Relaxed structures from a DFT study of interstitial H in amorphous In-Ga oxide (In:Ga = 3:1)

They can include metastable forms and reference structures, such as a clean host or a free molecule. Learned potentials proposed many of the starting structures, and made any amorphous part.

A periodic cell (Ga18HIn54O108, charge +1), relaxed in r2SCAN:
181
Lattice="13.2629 0 0 0 13.2629 0 0 0 13.2629" pbc="T T T"
O 8.548 6.047 0.035
O 4.402 10.078 0.115
O 8.959 1.253 0.24
O 1.464 1.358 0.188
O 5.171 7.474 0.439
Ga 7.19 1.603 0.481
O 10.61 8.747 0.491
O 4.084 12.735 0.788
O 0.647 4.192 0.896
O 7.72 9.073 0.994
In 7.346 4.806 1.138
In 2.725 10.949 1.147
O 9.514 11.386 1.121
In 11.964 5.02 1.151
O 12.767 11.177 1.195
O 1.189 9.24 1.315
H 0.45 9.931 1.303
In 10.333 2.241 1.428
In 3.996 6.069 1.501
In 9.148 7.54 1.539
O 1.974 6.704 1.626
In 5.62 9.202 1.641
O 6.378 11.419 1.635
O 2.894 2.941 1.702
O 5.47 4.681 1.888
In 11.133 10.157 2.004
O 6.486 1.44 2.181
O 8.657 3.532 2.237
O 10.643 6.207 2.192
O 1.651 12.335 2.348
In 1.701 1.3 2.382
O 11.638 3.404 2.394
In 8.123 10.678 2.639
In 5.302 12.97 2.585
In 4.635 3.02 2.823
In 1.419 4.562 2.783
O 7.873 6.311 2.783
In 0.572 7.739 2.889
O 13.001 0.797 3.005
O 3.603 10.35 3.037
Ga 13.08 12.209 2.985
O 4.612 7.635 3.079
O 9.603 9.151 3.114
O 9.928 1.33 3.297
O 3.598 0.729 3.399
O 11.303 11.78 3.359
O 3.358 4.853 3.536
O 12.45 9.167 3.524
In 9.601 5.085 3.589
O 13.249 5.883 3.596
O 6.633 9.355 3.584
In 7.918 2.194 3.855
O 1.013 2.939 4.026
In 6.522 7.191 4.041
Ga 3.514 8.754 4.104
In 2.796 12.067 4.139
O 8.434 12.062 4.144
Ga 10.047 12.908 4.07
In 12.122 2.308 4.206
O 1.712 8.564 4.41
O 5.805 2.613 4.463
O 5.566 12.075 4.473
O 0.613 11.607 4.67
In 10.77 8.746 4.831
O 11.042 4.086 4.895
O 8.34 3.997 4.995
Ga 5.934 10.331 5.015
O 5.755 5.475 5.075
O 10.052 6.716 5.081
Ga 3.919 5.317 5.206
Ga 0.324 9.814 5.224
In 12.217 5.761 5.537
O 10.929 0.186 5.621
O 8.269 1.16 5.642
O 4.451 9.385 5.579
O 3.454 6.976 5.819
O 12.651 7.781 5.943
O 2.723 1.441 6.045
O 6.968 7.713 6.01
In 7.09 12.743 5.958
In 4.754 1.976 6.119
In 1.446 3.126 6.116
Ga 6.931 4.528 6.094
O 11.93 10.314 6.052
O 2.99 11.849 6.11
O 12.691 2.389 6.276
O 3.574 3.941 6.401
O 0.911 5.241 6.535
In 1.469 7.403 6.494
O 9.541 9.215 6.501
O 6.945 10.677 6.492
In 9.867 3.985 6.645
In 12.33 12.286 6.705
In 8.836 7.163 6.782
O 1.355 9.495 6.831
O 5.463 0.294 7.015
Ga 9.661 0.656 7.002
In 5.108 7.779 6.967
Ga 2.421 0.027 7.082
O 6.221 3.253 7.24
O 8.176 5.173 7.374
O 11.204 5.377 7.395
Ga 8.543 10.505 7.52
O 8.646 12.43 7.469
In 3.058 10.381 7.574
O 0.654 0.098 7.691
O 9.432 2.364 7.846
In 11.466 9.353 7.929
O 5.309 6.057 8.093
O 11.182 0.252 8.206
In 12.583 1.911 8.285
O 1.18 3.093 8.321
In 4.523 4.09 8.348
O 4.65 9.316 8.327
Ga 1.234 5.093 8.492
O 1.881 6.907 8.484
O 10.007 7.525 8.5
O 12.553 11.134 8.627
O 3.063 12.396 8.606
O 4.026 2.037 8.847
O 7.533 9.111 8.776
In 7.67 3.015 8.868
O 9.876 10.433 8.918
In 4.949 0.097 9.037
Ga 11.537 6.352 8.951
O 12.481 8.001 9.142
O 6.369 11.791 9.332
O 12.934 5.139 9.427
Ga 6.026 9.992 9.389
In 0.992 12.16 9.505
O 1.976 10.184 9.612
O 2.889 4.618 9.658
Ga 8.838 8.222 9.746
O 6.672 1.359 9.81
In 10.941 12.036 9.821
In 6.2 6.128 9.929
In 2.366 2.525 10.039
O 6.026 4.039 9.979
In 1.144 8.215 9.963
O 12.126 2.204 10.288
O 8.066 6.601 10.351
O 8.909 3.509 10.538
O 1.697 0.635 10.637
In 7.605 12.931 10.623
O 11.029 6.203 10.802
O 9.611 0.213 10.866
O 4.576 6.641 11.044
O 5.31 9.521 11.025
O 12.769 12.578 10.992
Ga 3.042 5.624 11.235
In 3.31 10.517 11.214
O 4.345 12.37 11.194
In 10.335 2.248 11.33
O 1.352 6.409 11.279
O 9.57 8.667 11.308
In 5.674 2.508 11.422
In 12.858 4.918 11.485
O 1.044 3.339 11.614
In 9.298 5.292 11.557
O 13.242 9.007 11.787
In 0.014 1.306 11.872
O 3.66 2.296 11.875
O 2.763 8.544 11.854
O 10.813 11.118 11.922
In 11.423 7.966 11.957
O 7.628 11.396 12.021
Ga 4.597 8.179 12.12
In 3.004 0.294 12.398
O 6.388 0.597 12.411
In 12.982 11.028 12.386
O 1.867 11.499 12.505
O 11.017 4.047 12.556
In 8.977 9.991 12.756
O 3.221 4.934 12.934
In 5.72 11.802 12.871
O 11.451 1.184 12.983
O 6.862 3.257 12.988
In 10.088 12.804 12.951
O 12.615 6.536 13.075
In 1.253 7.602 13.068
Ga 2.137 3.364 13.225

A periodic cell (Ga18HIn54O108, charge +1), relaxed in HSE06:
181
Lattice="13.2629 0 0 0 13.2629 0 0 0 13.2629" pbc="T T T"
O 8.55 6.016 0.027
O 4.405 10.085 0.111
O 1.466 1.363 0.184
O 8.933 1.164 0.378
O 5.157 7.496 0.421
Ga 7.171 1.57 0.511
O 10.589 8.734 0.487
O 4.072 12.739 0.788
O 0.67 4.197 0.937
O 7.726 9.061 0.978
In 7.364 4.785 1.135
In 11.973 4.998 1.142
In 2.724 10.947 1.128
O 9.51 11.367 1.096
O 12.74 11.154 1.167
O 1.173 9.237 1.303
H 0.439 9.923 1.292
In 10.297 2.211 1.482
In 3.997 6.096 1.478
In 9.145 7.529 1.532
O 1.988 6.729 1.609
In 5.643 9.205 1.613
O 6.366 11.421 1.634
O 2.916 2.892 1.724
O 5.476 4.712 1.845
In 11.124 10.15 1.992
O 6.432 1.434 2.195
O 10.614 6.155 2.157
O 8.639 3.517 2.265
O 1.621 12.306 2.3
In 1.734 1.251 2.378
O 11.65 3.368 2.357
In 8.123 10.689 2.621
In 5.269 12.95 2.608
In 4.664 3.071 2.796
In 1.435 4.566 2.809
O 7.879 6.312 2.784
In 0.585 7.744 2.892
O 3.598 10.357 3.016
Ga 13.081 12.192 2.979
O 13.065 0.787 3.074
O 4.631 7.636 3.06
O 9.601 9.159 3.102
O 11.301 11.796 3.323
O 3.543 0.616 3.438
O 9.96 1.35 3.367
O 3.376 4.862 3.53
O 12.428 9.143 3.501
In 9.594 5.1 3.601
O 13.257 5.889 3.569
O 6.646 9.347 3.557
In 7.906 2.201 3.883
In 6.523 7.197 4.03
O 1.013 2.983 4.065
Ga 3.536 8.766 4.069
In 2.726 11.998 4.125
O 8.455 12.047 4.126
Ga 10.055 12.902 4.084
In 12.161 2.346 4.192
O 5.774 2.616 4.449
O 1.746 8.548 4.389
O 5.623 12.058 4.469
O 0.626 11.515 4.617
In 10.766 8.779 4.817
O 11.057 4.119 4.886
O 8.351 4.001 5.004
Ga 5.964 10.315 5.002
O 5.776 5.478 5.071
O 10.078 6.753 5.072
Ga 3.943 5.309 5.205
Ga 0.33 9.75 5.245
In 12.237 5.79 5.515
O 4.488 9.356 5.539
O 8.247 1.141 5.63
O 10.896 0.109 5.67
O 3.475 6.948 5.852
O 12.741 7.791 5.87
O 6.975 7.703 5.998
In 7.074 12.738 5.959
O 2.727 1.472 6.097
In 4.751 2.001 6.118
In 1.438 3.131 6.139
Ga 6.955 4.559 6.111
O 11.955 10.297 6.084
O 2.982 11.841 6.099
O 12.679 2.388 6.279
O 3.594 3.947 6.411
O 0.912 5.236 6.55
In 1.508 7.384 6.51
O 9.557 9.236 6.503
O 6.966 10.674 6.482
In 9.889 4.015 6.643
In 8.855 7.194 6.761
O 1.405 9.466 6.825
In 12.289 12.264 6.762
O 5.463 0.327 7.008
Ga 9.636 0.656 7.01
In 5.122 7.775 6.96
Ga 2.411 0.017 7.06
O 6.24 3.283 7.252
O 8.215 5.219 7.343
O 11.217 5.42 7.371
Ga 8.543 10.526 7.528
O 8.605 12.454 7.486
In 3.059 10.396 7.578
O 0.643 0.073 7.677
O 9.408 2.388 7.809
In 11.439 9.385 7.962
O 5.323 6.069 8.117
O 11.164 0.268 8.234
In 12.598 1.889 8.275
O 1.171 3.093 8.338
O 4.667 9.339 8.28
In 4.531 4.099 8.357
Ga 1.219 5.092 8.504
O 1.865 6.9 8.504
O 9.988 7.546 8.502
O 3.059 12.411 8.595
O 12.549 11.154 8.658
O 7.547 9.153 8.806
O 4.04 2.059 8.88
In 7.668 2.991 8.88
Ga 11.534 6.377 8.941
O 9.89 10.498 8.898
In 4.944 0.12 9.017
O 12.492 8.011 9.085
O 6.335 11.813 9.348
O 12.916 5.152 9.434
Ga 6.014 10.01 9.381
In 0.997 12.175 9.513
O 1.971 10.195 9.614
O 2.889 4.616 9.662
O 6.673 1.358 9.828
Ga 8.813 8.199 9.763
In 10.941 12.067 9.849
O 6.038 4.03 9.992
In 6.183 6.11 9.96
In 1.13 8.224 9.956
In 2.371 2.532 10.053
O 12.146 2.173 10.272
O 8.041 6.599 10.377
O 8.931 3.508 10.531
O 1.693 0.648 10.639
In 7.585 12.925 10.644
O 11.012 6.242 10.788
O 9.582 0.233 10.893
O 5.261 9.508 10.988
O 12.783 12.579 11.008
O 4.562 6.627 11.06
Ga 3.027 5.612 11.245
In 3.298 10.523 11.216
O 4.327 12.365 11.211
In 10.37 2.262 11.301
O 1.35 6.418 11.283
O 9.578 8.698 11.292
In 5.68 2.501 11.435
In 12.866 4.935 11.479
In 9.313 5.291 11.545
O 1.041 3.347 11.63
O 13.213 8.999 11.77
In 0.015 1.31 11.879
O 3.675 2.282 11.872
O 2.743 8.554 11.857
O 10.807 11.147 11.914
In 11.405 7.961 11.977
O 7.587 11.371 12.009
Ga 4.572 8.184 12.105
In 3.003 0.297 12.396
O 6.391 0.588 12.415
In 12.977 11.017 12.378
O 11.053 4.073 12.503
O 1.858 11.49 12.498
In 8.963 9.996 12.746
O 3.213 4.919 12.94
In 5.701 11.813 12.882
O 11.419 1.211 12.963
O 6.873 3.222 13.005
In 10.088 12.811 12.957
O 12.616 6.526 13.071
In 1.24 7.608 13.064
Ga 2.127 3.359 13.251

A periodic cell (Ga18HIn54O108, charge +1), relaxed in r2SCAN:
181
Lattice="13.2629 0 0 0 13.2629 0 0 0 13.2629" pbc="T T T"
O 4.419 10.144 0.021
O 11.682 0.875 0.092
O 8.621 6.096 0.059
O 1.468 1.312 0.203
O 9.021 1.312 0.188
O 5.206 7.516 0.428
Ga 7.275 1.738 0.485
O 10.655 8.811 0.47
H 12.173 0.419 0.808
O 0.661 4.206 0.838
O 4.032 12.686 0.815
O 7.728 9.124 0.919
In 7.366 4.881 1.125
O 9.526 11.401 1.077
In 10.357 2.525 1.187
O 1.191 9.226 1.19
In 2.624 10.872 1.169
O 12.698 11.549 1.222
In 4.06 6.074 1.45
In 12.218 5.321 1.522
In 9.161 7.634 1.535
O 6.457 11.479 1.497
O 2.049 6.644 1.627
In 5.589 9.299 1.592
O 2.914 2.939 1.686
O 5.492 4.648 1.831
In 11.232 10.241 1.971
O 6.614 1.543 2.219
O 8.683 3.594 2.191
O 10.622 6.341 2.273
In 1.78 1.262 2.397
O 11.628 3.536 2.35
In 5.431 13.055 2.394
In 8.165 10.73 2.575
O 1.762 12.28 2.597
In 1.551 4.581 2.711
In 4.682 3.007 2.836
O 7.883 6.353 2.77
In 0.676 7.905 2.796
O 13.049 0.816 2.945
O 3.761 10.253 2.919
O 4.652 7.585 3.077
O 9.645 9.233 3.088
Ga 13.106 12.23 3.111
O 3.798 0.863 3.346
O 10.055 1.435 3.281
O 0.009 5.954 3.396
O 11.278 11.802 3.411
O 3.445 4.795 3.54
O 12.482 9.231 3.536
O 6.681 9.391 3.504
In 9.595 5.122 3.584
In 8.023 2.178 3.828
O 1.014 2.999 3.967
In 6.539 7.225 4.021
O 8.326 12.26 3.989
Ga 10.028 12.975 4.017
In 12.112 2.355 4.081
Ga 3.564 8.729 4.071
In 3.244 12.086 4.099
O 1.762 8.654 4.387
O 5.489 12.048 4.365
O 5.876 2.735 4.526
In 10.779 8.764 4.814
O 11.058 4.113 4.895
O 0.406 11.688 4.881
O 8.389 3.965 4.96
Ga 5.996 10.307 4.961
O 5.765 5.549 5.144
O 10.059 6.738 5.096
Ga 3.936 5.293 5.204
Ga 0.331 9.822 5.247
In 12.216 5.753 5.522
O 4.521 9.364 5.535
O 8.263 1.182 5.697
O 10.75 13.249 5.7
O 3.425 6.951 5.792
O 12.723 7.713 5.856
In 7.054 12.806 5.92
O 2.694 1.38 5.961
Ga 6.909 4.412 5.994
O 6.978 7.809 5.978
O 2.91 11.751 6.029
In 4.714 1.959 6.066
In 1.42 3.09 6.058
O 11.901 10.172 6.114
O 12.688 2.268 6.173
O 3.55 3.903 6.373
O 7.075 10.768 6.365
O 0.881 5.189 6.519
In 1.465 7.366 6.499
O 9.522 9.186 6.531
In 12.34 12.207 6.623
In 9.863 3.977 6.665
In 8.814 7.141 6.772
In 5.114 7.683 6.907
O 1.35 9.447 6.854
O 5.405 0.264 6.969
Ga 2.376 13.217 6.991
Ga 9.645 0.622 7.08
O 6.179 3.215 7.218
O 8.135 5.152 7.284
O 11.222 5.34 7.423
Ga 8.523 10.448 7.541
In 3.061 10.337 7.562
O 0.654 0.037 7.691
O 8.473 12.562 7.794
O 9.443 2.343 7.892
In 11.426 9.317 7.994
O 5.272 6.004 8.1
O 11.206 0.199 8.202
In 12.642 1.801 8.202
O 1.16 3.051 8.278
In 4.462 4.05 8.328
O 4.618 9.189 8.273
Ga 1.163 5.042 8.5
O 1.814 6.851 8.492
O 9.969 7.457 8.532
O 3.06 12.35 8.522
O 12.594 11.075 8.628
O 7.554 9.085 8.746
O 3.997 1.992 8.804
In 7.558 2.911 8.805
O 9.86 10.526 8.898
In 4.908 0.062 9.043
Ga 11.514 6.277 9.015
O 12.441 7.939 9.18
O 6.231 11.654 9.196
Ga 5.972 9.862 9.329
O 12.905 5.064 9.516
In 1.04 12.103 9.512
O 2.037 10.154 9.622
O 2.84 4.584 9.651
O 6.709 1.21 9.837
Ga 8.784 8.12 9.775
In 6.189 6.003 9.919
In 11.088 12.009 9.856
In 2.354 2.49 10.023
O 5.946 3.928 9.961
In 1.137 8.207 9.962
In 7.885 12.68 9.96
O 12.173 2.046 10.242
O 8.834 3.627 10.312
O 8.001 6.571 10.443
O 1.74 0.593 10.623
O 9.695 0.258 10.767
In 10.256 2.299 10.882
O 11.01 6.12 10.891
O 4.595 6.579 11.043
O 5.388 9.471 11.009
O 12.856 12.502 11.045
O 4.368 12.385 11.148
Ga 3.033 5.603 11.223
O 1.346 6.395 11.315
O 9.589 8.685 11.261
In 3.35 10.501 11.268
In 5.682 2.444 11.463
O 1.012 3.272 11.616
In 12.895 4.906 11.616
In 9.255 5.205 11.61
O 13.232 9.001 11.745
O 2.811 8.502 11.783
In 0.045 1.237 11.852
O 3.633 2.29 11.862
O 10.824 11.149 11.908
O 7.792 11.627 11.854
In 11.422 7.948 11.959
Ga 4.64 8.141 12.077
In 3.034 0.273 12.422
O 10.789 3.679 12.468
In 13.032 10.975 12.528
O 1.893 11.502 12.508
O 6.17 0.746 12.688
In 8.99 10.031 12.69
In 5.814 11.888 12.729
O 7 3.362 12.89
O 3.251 4.894 12.904
In 9.92 12.811 12.854
O 12.611 6.52 13.104
In 1.301 7.651 13.067
Ga 2.167 3.325 13.2

A periodic cell (Ga18HIn54O108, charge +1), relaxed in HSE06:
181
Lattice="13.2629 0 0 0 13.2629 0 0 0 13.2629" pbc="T T T"
O 8.558 6.081 0.038
O 4.422 10.153 0
O 11.709 0.884 0.073
O 1.477 1.308 0.18
O 9.016 1.208 0.344
O 5.169 7.546 0.428
Ga 7.271 1.68 0.502
O 10.644 8.79 0.47
H 12.201 0.44 0.787
O 4.015 12.691 0.803
O 0.687 4.215 0.865
O 7.731 9.121 0.895
O 9.527 11.374 1.042
In 7.367 4.845 1.135
In 10.306 2.549 1.201
O 1.199 9.215 1.193
In 2.624 10.859 1.151
O 12.677 11.532 1.195
In 4.065 6.084 1.446
In 12.223 5.304 1.53
In 9.141 7.62 1.511
O 6.447 11.479 1.479
O 2.069 6.654 1.618
In 5.603 9.315 1.568
O 2.905 2.896 1.715
O 5.481 4.643 1.808
In 11.228 10.234 1.955
O 6.59 1.526 2.227
O 8.667 3.591 2.234
O 10.573 6.274 2.211
O 11.653 3.496 2.314
In 1.814 1.179 2.352
In 5.419 13.042 2.385
In 8.166 10.736 2.541
O 1.746 12.208 2.603
In 1.554 4.578 2.733
In 4.677 3.015 2.832
O 7.88 6.355 2.778
In 0.684 7.912 2.804
O 3.796 10.25 2.877
O 13.124 0.806 3.009
O 4.66 7.564 3.079
O 9.635 9.242 3.061
Ga 13.104 12.212 3.14
O 3.76 0.784 3.331
O 0.006 5.97 3.35
O 10.076 1.456 3.365
O 11.27 11.821 3.377
O 12.456 9.214 3.519
O 6.689 9.386 3.477
O 3.445 4.783 3.552
In 9.577 5.151 3.609
In 8.011 2.182 3.852
O 0.961 3.085 4.034
In 6.531 7.228 4.014
Ga 3.587 8.741 4.037
O 8.33 12.245 3.952
Ga 10.018 12.974 4.038
In 12.128 2.385 4.073
In 3.259 12.041 4.08
O 1.796 8.683 4.345
O 5.498 12.033 4.352
O 5.835 2.681 4.506
In 10.74 8.834 4.796
O 11.068 4.173 4.886
Ga 6.022 10.297 4.942
O 0.36 11.622 4.905
O 8.391 3.964 4.98
O 5.787 5.532 5.129
O 10.101 6.802 5.092
Ga 3.961 5.281 5.208
Ga 0.328 9.74 5.268
In 12.237 5.79 5.518
O 4.548 9.353 5.498
O 8.255 1.135 5.677
O 3.454 6.929 5.821
O 12.871 7.706 5.777
O 10.705 13.133 5.75
In 7.017 12.807 5.904
O 2.689 1.424 5.995
Ga 6.954 4.481 6.042
O 6.976 7.796 5.966
O 2.905 11.766 6.007
In 4.707 2 6.093
In 1.389 3.1 6.089
O 11.902 10.098 6.148
O 12.642 2.292 6.196
O 3.57 3.92 6.404
O 7.076 10.787 6.355
In 1.525 7.347 6.54
O 9.491 9.229 6.523
O 0.889 5.187 6.557
In 12.331 12.157 6.625
In 9.897 4.003 6.668
In 8.837 7.194 6.755
In 5.126 7.694 6.909
O 1.401 9.424 6.851
O 5.403 0.301 6.964
Ga 2.353 13.226 6.96
Ga 9.627 0.606 7.093
O 6.212 3.26 7.229
O 8.198 5.224 7.26
O 11.239 5.384 7.415
In 3.062 10.365 7.552
Ga 8.515 10.485 7.556
O 0.634 0.028 7.667
O 9.412 2.358 7.837
O 8.453 12.566 7.834
In 11.4 9.336 8.043
O 5.304 6.026 8.123
O 11.184 0.222 8.229
In 12.636 1.785 8.206
O 4.629 9.227 8.227
O 1.147 3.043 8.305
In 4.485 4.073 8.343
Ga 1.169 5.04 8.51
O 1.822 6.851 8.532
O 9.978 7.5 8.53
O 3.045 12.369 8.495
O 12.579 11.099 8.618
O 4.017 2.015 8.811
In 7.559 2.888 8.814
O 7.558 9.125 8.771
O 9.867 10.554 8.903
In 4.896 0.076 9.022
Ga 11.517 6.298 9.021
O 12.457 7.95 9.165
O 6.204 11.679 9.194
Ga 5.96 9.888 9.32
O 12.913 5.09 9.523
In 1.032 12.117 9.492
O 2.022 10.175 9.621
O 2.852 4.58 9.659
O 6.705 1.214 9.842
Ga 8.777 8.127 9.779
In 11.079 12.039 9.859
In 2.373 2.492 10.024
O 5.957 3.93 9.981
In 6.192 6 9.953
In 1.139 8.223 9.97
In 7.861 12.681 9.989
O 12.157 2.05 10.246
O 8.852 3.633 10.275
O 8.01 6.567 10.427
O 1.731 0.607 10.606
O 9.668 0.269 10.815
In 10.246 2.298 10.885
O 11.013 6.111 10.902
O 5.332 9.466 10.969
O 12.864 12.5 11.031
O 4.601 6.575 11.069
O 4.347 12.382 11.139
Ga 3.054 5.584 11.238
O 1.382 6.405 11.333
O 9.6 8.686 11.258
In 3.334 10.51 11.258
In 5.694 2.432 11.475
O 1.013 3.284 11.626
In 12.985 4.968 11.595
In 9.253 5.192 11.611
In 0.051 1.244 11.829
O 3.651 2.268 11.845
O 2.791 8.519 11.778
O 13.215 8.988 11.751
O 7.733 11.559 11.809
O 10.825 11.165 11.889
In 11.414 7.933 11.981
Ga 4.616 8.159 12.072
In 3.035 0.269 12.401
O 10.63 3.622 12.51
In 13.032 10.973 12.511
O 1.886 11.495 12.506
O 6.185 0.718 12.668
In 8.985 10.039 12.667
In 5.798 11.88 12.714
O 7.015 3.307 12.913
O 3.258 4.863 12.91
In 9.993 12.815 12.885
O 12.623 6.495 13.101
In 1.308 7.659 13.078
Ga 2.156 3.32 13.226

A periodic cell (Ga18HIn54O108, charge +1), relaxed in r2SCAN:
181
Lattice="13.2629 0 0 0 13.2629 0 0 0 13.2629" pbc="T T T"
O 4.354 10.05 0.096
O 1.487 1.322 0.202
O 9.021 1.251 0.243
Ga 7.258 1.611 0.425
O 5.191 7.498 0.45
O 10.62 8.749 0.471
O 0.66 4.237 0.834
O 4.095 12.696 0.78
O 7.718 9.109 0.977
In 7.326 4.828 1.097
O 9.573 11.406 1.136
O 1.058 9.229 1.179
In 2.586 10.79 1.18
In 10.368 2.413 1.307
O 12.569 11.548 1.251
In 12.103 5.213 1.377
In 4.036 6.059 1.466
In 9.101 7.567 1.495
O 2.039 6.675 1.627
O 6.408 11.417 1.593
O 2.867 2.966 1.7
In 5.559 9.24 1.679
O 5.468 4.634 1.861
In 11.244 10.088 1.964
O 6.563 1.485 2.137
O 8.672 3.609 2.2
O 10.574 6.278 2.212
In 1.753 1.267 2.377
O 11.691 3.458 2.365
H 10.832 12.404 2.441
O 1.741 12.245 2.531
In 5.399 13.026 2.458
In 8.156 10.664 2.593
In 1.481 4.603 2.73
In 4.61 3.006 2.842
O 7.84 6.333 2.763
In 0.616 7.87 2.786
O 13.078 0.812 3.035
O 3.692 10.211 2.955
O 4.631 7.573 3.108
O 9.65 9.193 3.085
Ga 13.121 12.236 3.054
O 9.987 1.427 3.249
O 3.713 0.823 3.314
O 11.095 12.038 3.301
O 13.19 5.951 3.37
O 12.427 9.231 3.542
O 3.391 4.812 3.565
In 9.551 5.149 3.599
O 6.653 9.353 3.576
In 7.909 2.286 3.775
O 0.989 3.034 4.015
In 12.121 2.348 4.146
In 6.52 7.19 4.053
Ga 3.519 8.677 4.13
O 8.295 12.037 4.124
In 3.183 12.059 4.091
Ga 9.737 13.159 4.285
O 1.704 8.605 4.384
O 5.415 12.038 4.396
O 5.825 2.615 4.466
In 10.716 8.761 4.85
O 0.294 11.634 4.794
O 11.038 4.137 4.86
O 8.345 4.001 4.999
Ga 5.947 10.31 4.997
O 5.768 5.474 5.1
O 10.009 6.745 5.105
Ga 3.934 5.324 5.216
Ga 0.269 9.778 5.246
O 8.386 1.041 5.419
In 12.227 5.772 5.477
O 4.436 9.411 5.578
O 10.883 0.126 5.71
O 3.449 7 5.791
O 12.704 7.752 5.83
In 7.054 12.766 5.938
O 2.709 1.445 5.984
O 6.932 7.736 6.02
O 2.768 11.805 6.017
In 4.726 2.023 6.121
In 1.423 3.139 6.089
Ga 6.942 4.526 6.109
O 11.842 10.201 6.11
O 12.654 2.396 6.249
O 3.569 3.958 6.417
O 0.893 5.243 6.514
In 1.459 7.39 6.506
O 9.436 9.226 6.506
O 6.896 10.721 6.488
In 9.9 3.993 6.64
In 12.359 12.218 6.65
In 8.797 7.181 6.811
O 1.33 9.471 6.836
Ga 2.367 0.026 7.011
O 5.432 0.3 6.952
In 5.089 7.793 6.991
Ga 9.715 0.609 7.134
O 6.222 3.252 7.244
O 8.194 5.171 7.372
O 11.234 5.387 7.381
In 3.038 10.391 7.535
Ga 8.498 10.523 7.541
O 8.569 12.469 7.477
O 0.635 0.098 7.69
O 9.365 2.347 7.771
In 11.41 9.35 8.002
O 5.306 6.07 8.114
O 11.2 0.233 8.275
In 12.611 1.881 8.261
O 1.189 3.091 8.292
O 4.629 9.34 8.325
In 4.515 4.105 8.362
Ga 1.21 5.074 8.509
O 1.881 6.878 8.489
O 10.007 7.538 8.513
O 3.071 12.401 8.514
O 12.554 11.127 8.612
O 4.023 2.035 8.805
O 7.518 9.115 8.785
In 7.656 3.021 8.873
O 9.846 10.489 8.925
In 4.942 0.095 9.003
Ga 11.548 6.321 8.966
O 12.501 7.963 9.098
O 6.366 11.802 9.31
Ga 6.009 10.007 9.395
O 12.931 5.105 9.481
In 0.985 12.146 9.503
O 1.979 10.196 9.585
O 2.882 4.606 9.67
O 6.666 1.347 9.799
Ga 8.806 8.194 9.763
In 10.99 12.014 9.88
In 2.37 2.506 10.027
O 6.01 4.035 9.986
In 6.183 6.125 9.967
In 1.149 8.212 9.962
O 12.161 2.154 10.265
O 8.07 6.561 10.332
O 8.935 3.499 10.477
O 1.719 0.607 10.618
In 7.617 12.924 10.627
O 11.024 6.188 10.814
O 9.628 0.193 10.892
O 5.309 9.539 11.029
O 4.569 6.656 11.071
O 12.814 12.502 11.057
Ga 3.037 5.625 11.242
In 3.289 10.52 11.205
O 4.335 12.363 11.163
In 10.362 2.233 11.284
O 1.345 6.396 11.307
O 9.56 8.671 11.302
In 5.671 2.49 11.419
O 1.048 3.299 11.61
In 12.851 4.891 11.572
In 9.306 5.249 11.571
O 13.217 9.014 11.717
O 2.754 8.543 11.786
In 0.044 1.26 11.865
O 3.665 2.262 11.859
In 11.419 7.963 11.937
O 10.838 11.096 11.953
O 7.59 11.348 11.971
Ga 4.588 8.213 12.14
In 3.018 0.264 12.413
O 6.406 0.582 12.408
In 13.038 10.968 12.536
O 1.877 11.495 12.542
O 10.925 3.983 12.563
In 8.997 10.031 12.74
In 5.696 11.751 12.83
O 6.918 3.263 12.931
O 3.268 4.893 12.911
O 11.504 1.216 12.971
In 10.216 12.82 12.981
O 12.6 6.545 13.085
In 1.257 7.633 13.064
Ga 2.143 3.356 13.21
O 8.502 6.083 13.259
